Relaxed structures: R-3m SrCN2(01-12) on Fm-3m NaI(110)

4 cells of SrCN2(01-12) on 3 of NaI(110), with [2-1-10] along [1-1-2]; the film is strained by −0.1% and −1.1% in the plane and +1.8% along its normal. The learned potential PET-MAD placed the film on the substrate, for up to three pairs of terminations. DFT then relaxed up to 6 Å on each side of the interface, with the rest of the substrate held and the rest of the film rigid, and the same atoms of each slab alone.

The interface (24 C, 24 I, 48 N, 24 Na and 24 Sr atoms), relaxed in r2SCAN+rVV10:
144
Lattice="4.512 6.3809 0 -9.0239 6.3809 0 0 0 48" pbc="T T F"
I -6.766 6.383 6.731
I -2.254 6.383 6.731
I 2.258 6.383 6.731
Na -2.259 3.196 6.99
Na 2.253 3.196 6.99
Na -2.259 9.577 6.99
Na -9.019 6.384 8.922
Na -4.507 6.384 8.922
Na 0.005 6.384 8.922
I -4.513 3.192 9.053
I -0.001 3.192 9.053
I -4.513 9.573 9.053
Na -2.256 3.19 11.273
Na 2.256 3.19 11.273
I -6.768 6.381 11.273
I -2.256 6.381 11.273
I 2.256 6.381 11.273
Na -2.256 9.571 11.273
Na 0 0 13.529
I -4.512 3.19 13.529
I 0 3.19 13.529
Na -4.512 6.381 13.529
Na 0 6.381 13.529
I -4.512 9.571 13.529
Na -2.256 3.19 15.785
Na 2.256 3.19 15.785
I -6.768 6.381 15.785
I -2.256 6.381 15.785
I 2.256 6.381 15.785
Na -2.256 9.571 15.785
I -4.522 3.209 17.977
I 0.016 3.183 18.022
Na -8.99 6.375 18.044
Na 0.007 6.377 18.029
I -4.529 9.571 18.033
Na -4.531 6.401 18.08
Na -2.292 3.201 20.176
I 2.296 6.374 20.243
Na -2.227 9.561 20.199
Na 2.212 3.204 20.342
I -2.222 6.387 20.29
I -6.807 6.405 20.435
Na -4.42 6.124 22.446
I 0.012 9.455 22.375
I -4.4 9.595 22.429
I -0.215 3.315 22.477
Na 0.253 6.418 22.612
Na 4.234 6.528 22.771
N 2.078 5.932 24.341
N -4.855 5.721 24.841
N -7.733 7.11 24.755
C 2.781 5.158 24.993
N -0.71 7.184 25.079
C -3.863 5.105 25.23
Sr 1.671 8.308 25.22
Sr -2.745 11.045 25.222
C 0.49 1.456 25.343
Sr -5.288 8.178 25.297
C -1.708 7.851 25.363
Sr -0.291 4.743 25.526
N -2.89 4.468 25.633
N -5.553 10.759 25.656
N -2.666 8.521 25.75
N -0.284 2.181 25.973
N -5.55 8.206 27.827
N 1.26 8.237 27.768
N -3.099 11.551 27.75
N -0.845 5.209 28.001
Sr -8.045 7.685 28.241
Sr -1.256 7.724 28.183
Sr -3.305 4.438 28.272
C -4.62 7.585 28.341
C 2.153 7.59 28.317
Sr -5.55 10.789 28.268
C -2.199 10.914 28.296
C 0.072 4.531 28.453
N -3.679 6.975 28.844
N -1.296 10.26 28.815
N 1 3.833 28.853
N 3.055 6.948 28.852
N -3.158 4.233 30.822
N -7.67 7.423 30.822
N -0.902 7.423 30.822
N -5.414 10.614 30.822
C -2.233 3.699 31.427
Sr 1.15 3.699 31.426
C -6.745 6.889 31.427
Sr -3.362 6.889 31.426
C 0.023 6.889 31.427
Sr 3.406 6.889 31.426
C -4.489 10.08 31.427
Sr -1.106 10.08 31.426
N -1.308 3.163 32.03
N -5.82 6.353 32.03
N 0.948 6.353 32.03
N -3.564 9.543 32.03
N 1.331 3.452 33.995
N -3.181 6.642 33.995
N 3.587 6.642 33.995
N -0.925 9.832 33.995
Sr -1.129 2.917 34.599
Sr -5.641 6.108 34.599
C -2.256 6.108 34.599
Sr 1.127 6.108 34.599
C -6.768 9.299 34.599
Sr -3.385 9.298 34.599
C 0 9.299 34.599
C -4.512 12.489 34.599
N -1.331 5.572 35.203
N -5.843 8.762 35.203
N 0.925 8.762 35.203
N -3.587 11.953 35.203
N -0.882 2.789 37.211
N -5.394 5.979 37.211
N 1.374 5.979 37.211
N -3.138 9.17 37.211
C 0.027 2.155 37.739
C -4.485 5.346 37.739
C 2.283 5.346 37.739
C -2.229 8.536 37.739
Sr -1.096 5.343 37.795
Sr -5.608 8.533 37.795
Sr 1.16 8.533 37.795
Sr -3.352 11.724 37.795
N 0.936 1.521 38.265
N -3.576 4.711 38.265
N 3.192 4.711 38.265
N -1.32 7.902 38.265
N -0.981 5.26 40.449
N -5.493 8.451 40.449
N 1.275 8.451 40.449
N -3.237 11.641 40.449
Sr -3.461 4.628 40.823
Sr -7.973 7.818 40.823
Sr -1.205 7.818 40.823
Sr -5.717 11.009 40.823
C -0.025 4.592 40.866
C -4.536 7.783 40.866
C 2.231 7.783 40.866
C -2.28 10.973 40.866
N 0.92 3.928 41.251
N -3.592 7.119 41.251
N 3.176 7.119 41.251
N -1.336 10.309 41.251

The strained slab of R-3m SrCN2(01-12) alone (24 C, 48 N and 24 Sr atoms), relaxed in r2SCAN+rVV10:
96
Lattice="4.512 6.3809 0 -9.0239 6.3809 0 0 0 30.24" pbc="T T F"
N -0.889 2.692 6.905
N -5.401 5.882 6.906
N 1.366 5.882 6.905
N -3.146 9.073 6.905
C 0.055 2.024 7.295
C -4.457 5.214 7.295
Sr -1.023 5.179 7.321
C 2.311 5.214 7.295
Sr -5.534 8.369 7.322
C -2.201 8.405 7.294
Sr 1.234 8.369 7.321
Sr -3.278 11.559 7.322
N -3.5 4.538 7.697
N -8.012 7.728 7.697
N -1.244 7.729 7.697
N -5.756 10.919 7.697
N -0.936 5.117 9.876
N -5.448 8.307 9.876
N 1.32 8.307 9.876
N -3.192 11.498 9.876
Sr -3.417 4.481 10.342
Sr -7.929 7.672 10.342
Sr -1.161 7.672 10.342
Sr -5.673 10.862 10.342
C -0.027 4.477 10.402
C -4.539 7.668 10.402
C 2.229 7.668 10.402
C -2.283 10.858 10.402
N 0.884 3.837 10.923
N -3.628 7.027 10.923
N 3.14 7.027 10.923
N -1.372 10.217 10.923
N -3.176 4.249 12.923
N -7.688 7.44 12.923
N -0.92 7.44 12.923
N -5.432 10.63 12.923
C -2.251 3.715 13.527
Sr 1.132 3.715 13.526
C -6.763 6.906 13.527
Sr -3.38 6.905 13.526
C 0.005 6.906 13.527
Sr 3.388 6.906 13.526
C -4.507 10.096 13.527
Sr -1.124 10.096 13.526
N -1.326 3.179 14.131
N -5.838 6.37 14.131
N 0.929 6.37 14.131
N -3.583 9.56 14.131
N 1.313 3.468 16.096
N -3.199 6.658 16.096
N 3.569 6.658 16.096
N -0.943 9.849 16.096
Sr -1.147 2.934 16.699
Sr -5.659 6.124 16.699
C -2.274 6.125 16.7
Sr 1.109 6.124 16.699
C -6.786 9.315 16.7
Sr -3.403 9.315 16.699
C -0.018 9.315 16.7
C -4.53 12.505 16.7
N -1.349 5.588 17.304
N -5.862 8.779 17.304
N 0.906 8.779 17.304
N -3.606 11.969 17.304
N -0.9 2.805 19.312
N -5.412 5.996 19.312
N 1.356 5.996 19.312
N -3.156 9.186 19.312
C 0.009 2.172 19.84
C -4.503 5.362 19.84
C 2.265 5.362 19.84
C -2.247 8.553 19.84
Sr -1.115 5.359 19.896
Sr -5.626 8.55 19.896
Sr 1.142 8.55 19.896
Sr -3.371 11.74 19.896
N 0.918 1.537 20.366
N -3.594 4.728 20.366
N 3.174 4.728 20.366
N -1.338 7.918 20.366
N -0.999 5.277 22.549
N -5.511 8.467 22.549
N 1.257 8.467 22.549
N -3.255 11.658 22.549
Sr -3.479 4.644 22.924
Sr -7.991 7.835 22.924
Sr -1.223 7.835 22.924
Sr -5.735 11.025 22.924
C -0.043 4.609 22.967
C -4.555 7.799 22.967
C 2.213 7.799 22.967
C -2.299 10.989 22.967
N 0.902 3.945 23.352
N -3.61 7.135 23.352
N 3.158 7.135 23.352
N -1.354 10.325 23.352
